Relaxed crystal structures

RbFe(SO4)2 (C2/m), relaxed in r2SCAN:
{"group": "C2/m", "cell": {"a": 8.775, "b": 5.115, "c": 8.273, "beta": 90.69}, "sites": [["Rb", "2a", 0, 0, 0], ["Fe", "2c", 0, 0, 0.5], ["S", "4i", 0.3188, 0, 0.2993], ["O", "4i", 0.1498, 0, 0.3175], ["O", "4i", 0.3541, 0, 0.1285], ["O", "8j", 0.1201, 0.2642, 0.6197]]}

RbFe(SeO4)2 (C2/m), relaxed in r2SCAN:
{"group": "C2/m", "cell": {"a": 9.15, "b": 5.352, "c": 8.444, "beta": 90.38}, "sites": [["Rb", "2a", 0, 0, 0], ["Fe", "2c", 0, 0, 0.5], ["Se", "4i", 0.3176, 0, 0.2992], ["O", "4i", 0.1366, 0, 0.3134], ["O", "4i", 0.359, 0, 0.1133], ["O", "8j", 0.1213, 0.2481, 0.6113]]}

Rb2Co3O2(SO4)2 (C2/m), relaxed in r2SCAN:
{"group": "C2/m", "cell": {"a": 11.317, "b": 6.101, "c": 10.458, "beta": 90.04}, "sites": [["Rb", "4i", 0.1619, 0, 0.6519], ["Co", "2a", 0, 0, 0], ["Co", "4e", 0.25, 0.25, 0], ["S", "4i", 0.1615, 0, 0.243], ["O", "4i", 0.0375, 0, 0.1948], ["O", "4i", 0.1604, 0, 0.9594], ["O", "4i", 0.1624, 0, 0.3827], ["O", "8j", 0.2233, 0.1991, 0.194]]}

RbTi(SO4)2 (C2/m), relaxed in r2SCAN:
{"group": "C2/m", "cell": {"a": 8.83, "b": 5.21, "c": 8.275, "beta": 91.08}, "sites": [["Rb", "2a", 0, 0, 0], ["Ti", "2c", 0, 0, 0.5], ["S", "4i", 0.3209, 0, 0.2965], ["O", "4i", 0.1534, 0, 0.3152], ["O", "4i", 0.3552, 0, 0.126], ["O", "8j", 0.1167, 0.2699, 0.6215]]}

RbCr(SO4)2 (C2/m), relaxed in r2SCAN:
{"group": "C2/m", "cell": {"a": 8.652, "b": 5.073, "c": 8.305, "beta": 90.56}, "sites": [["Rb", "2a", 0, 0, 0], ["Cr", "2c", 0, 0, 0.5], ["S", "4i", 0.3178, 0, 0.3037], ["O", "4i", 0.1451, 0, 0.3177], ["O", "4i", 0.3548, 0, 0.1338], ["O", "8j", 0.1235, 0.2619, 0.6152]]}

Rb2Fe3Si2O9 (P-3m1), relaxed in r2SCAN:
{"group": "P-3m1", "cell": {"a": 5.907, "c": 6.796}, "sites": [["Rb", "2d", "1/3", "2/3", 0.4899], ["Fe", "3e", 0.5, 0, 0], ["Si", "2c", 0, 0, 0.2537], ["O", "1b", 0, 0, 0.5], ["O", "2d", "1/3", "2/3", 0.8789], ["O", "6i", 0.1532, 0.8468, 0.1849]]}

Rb2Mn3O2(SeO3)2 (C2), relaxed in r2SCAN:
{"group": "C2", "cell": {"a": 10.209, "b": 6.184, "c": 7.918, "beta": 90.86}, "sites": [["Rb", "4c", 0.1619, 0, 0.5895], ["Mn", "2a", 0, 0.1815, 0], ["Mn", "4c", 0.2002, 0.7434, 0.0331], ["Se", "4c", 0.0157, 0.5138, 0.6992], ["O", "4c", 0.0705, 0.2809, 0.2943], ["O", "4c", 0.0982, 0.7123, 0.2709], ["O", "4c", 0.1023, 0.493, 0.885], ["O", "4c", 0.158, 0.0258, 0.9356]]}

Rb2Co3As2O9 (C2), relaxed in r2SCAN:
{"group": "C2", "cell": {"a": 10.435, "b": 6.311, "c": 6.999, "beta": 90.18}, "sites": [["Rb", "4c", 0.1731, 0, 0.5177], ["Co", "2a", 0, 0.9603, 0], ["Co", "4c", 0.2468, 0.2697, 0.0149], ["As", "4c", 0.0116, 0.5287, 0.2584], ["O", "2b", 0, 0.6176, 0.5], ["O", "4c", 0.0891, 0.7473, 0.18], ["O", "4c", 0.1005, 0.309, 0.2543], ["O", "4c", 0.1409, 0.5104, 0.8155], ["O", "4c", 0.1648, 0.0281, 0.9112]]}

RbCu(SO4)2 (P321), relaxed in r2SCAN:
{"group": "P321", "cell": {"a": 4.849, "c": 8.387}, "sites": [["Rb", "1a", 0, 0, 0], ["Cu", "1b", 0, 0, 0.5], ["S", "2d", "1/3", "2/3", 0.2912], ["O", "2d", "1/3", "2/3", 0.1171], ["O", "6g", 0.0781, 0.7272, 0.3472]]}
